Relaxed surfaces of PuTl7 (Fm-3m)

Miller indices refer to the conventional cell with roughly a = 9.7 Å. A slab's termination, or an adsorbate's site, needn't be the most stable one. Unless it was free, the lattice is the bulk crystal's, which may come from another functional.

A (111) slab with H added as an adsorbate (1 H, 2 Pu and 14 Tl atoms, net moment 12.5 μB), relaxed in RPBE with the first 8 atoms held:
17
Lattice="7.0748 0 0 -3.5374 6.127 0 0 0 23.9048" pbc="T T F"
Tl 0 4.085 6.156
Tl 1.74 1.005 6.377
Tl 5.334 1.005 6.377
Tl 3.537 4.117 6.377
Tl 0 2.042 9.258
Pu 3.537 2.042 9.258
Tl -1.769 5.106 9.258
Tl 1.769 5.106 9.258
Tl 0 6.095 12.037
Tl 1.815 3.007 12.18
Tl 5.26 3.007 12.18
Tl 3.537 6.113 12.231
Pu 0 4.097 14.841
Tl 1.82 1.029 15.191
Tl 5.254 1.029 15.191
Tl 3.537 4.108 15.152
H 0 2.197 16.02

A (111) slab with H added as an adsorbate (1 H, 2 Pu and 14 Tl atoms, net moment 13 μB), relaxed in RPBE with the first 8 atoms held:
17
Lattice="7.0748 0 0 -3.5374 6.127 0 0 0 23.9048" pbc="T T F"
Tl 1.776 1.025 6.27
Tl 5.299 1.025 6.27
Tl 3.537 4.076 6.27
Pu 0 4.085 6.584
Tl 0 0 9.258
Tl 3.537 0 9.258
Tl -1.769 3.063 9.258
Tl 1.769 3.063 9.258
Pu 3.609 2.084 12.083
Tl 0.049 2.111 12.154
Tl -1.684 5.114 12.154
Tl 1.907 5.186 12.414
H 3.575 2.064 14.288
Tl 1.498 0.865 15.012
Tl -0.148 3.999 15.22
Tl 5.095 0.944 15.624
Tl 3.365 3.94 15.624

A (111) slab (2 Pu and 14 Tl atoms, net moment 12.7 μB), relaxed in RPBE with the first 8 atoms held:
16
Lattice="7.0748 0 0 -3.5374 6.127 0 0 0 23.9048" pbc="T T F"
Tl 0 4.085 6.156
Tl 1.74 1.005 6.377
Tl 5.334 1.005 6.377
Tl 3.537 4.117 6.377
Tl 0 2.042 9.258
Pu 3.537 2.042 9.258
Tl -1.769 5.106 9.258
Tl 1.769 5.106 9.258
Tl 3.537 0.02 12.137
Tl 1.812 3.025 12.145
Tl 5.263 3.025 12.145
Tl 3.537 6.117 12.179
Pu 0 4.083 14.799
Tl 1.784 1.036 15.13
Tl 5.291 1.036 15.13
Tl 3.537 4.095 15.141

A (111) slab with CH3 added as an adsorbate (1 C, 3 H, 2 Pu and 14 Tl atoms, net moment 12.4 μB), relaxed in RPBE with the first 8 atoms held:
20
Lattice="7.0748 0 0 -3.5374 6.127 0 0 0 23.9048" pbc="T T F"
Tl 0 4.085 6.156
Tl 1.74 1.005 6.377
Tl 5.334 1.005 6.377
Tl 3.537 4.117 6.377
Tl 0 2.042 9.258
Pu 3.537 2.042 9.258
Tl -1.769 5.106 9.258
Tl 1.769 5.106 9.258
Tl 3.557 0.003 12.137
Tl 1.79 3.048 12.135
Tl 5.315 3.045 12.11
Tl 3.524 6.091 12.146
Tl -0.025 2.007 15.011
Tl 3.517 2.022 14.978
Tl -1.776 5.067 15.015
Pu 1.721 5.062 15.092
C 1.645 5.034 17.5
H 1.176 4.13 17.927
H 2.683 5.089 17.883
H 1.099 5.913 17.888

A (111) slab with CH3 added as an adsorbate (1 C, 3 H, 2 Pu and 14 Tl atoms, net moment 12.6 μB), relaxed in RPBE with the first 8 atoms held:
20
Lattice="7.0748 0 0 -3.5374 6.127 0 0 0 23.9048" pbc="T T F"
Tl 1.776 1.025 6.27
Tl 5.299 1.025 6.27
Tl 3.537 4.076 6.27
Pu 0 4.085 6.584
Tl 0 0 9.258
Tl 3.537 0 9.258
Tl -1.769 3.063 9.258
Tl 1.769 3.063 9.258
Tl 1.799 5.118 12.085
Pu 3.522 2.033 12.24
Tl 0.068 2.07 12.167
Tl -1.708 5.152 12.161
Tl 5.567 1.056 14.923
Tl 3.718 4.303 14.926
Tl 2.186 1.272 15.214
Tl 0.121 4.15 15.252
C 1.882 1.13 17.534
H 0.811 1.096 17.764
H 2.373 0.221 17.902
H 2.342 2.017 17.991

A (111) slab (2 Pu and 14 Tl atoms, net moment 12.8 μB), relaxed in RPBE with the first 8 atoms held:
16
Lattice="7.0748 0 0 -3.5374 6.127 0 0 0 23.9048" pbc="T T F"
Tl 1.776 1.025 6.27
Tl 5.299 1.025 6.27
Tl 3.537 4.076 6.27
Pu 0 4.085 6.584
Tl 0 0 9.258
Tl 3.537 0 9.258
Tl -1.769 3.063 9.258
Tl 1.769 3.063 9.258
Tl 0.029 2.065 12.148
Tl -1.736 5.117 12.148
Pu 3.565 2.058 12.152
Tl 1.791 5.12 12.157
Tl 1.784 1.029 15.019
Tl 5.378 1.039 15.032
Tl 3.589 4.137 15.032
Tl 0.054 4.115 15.367
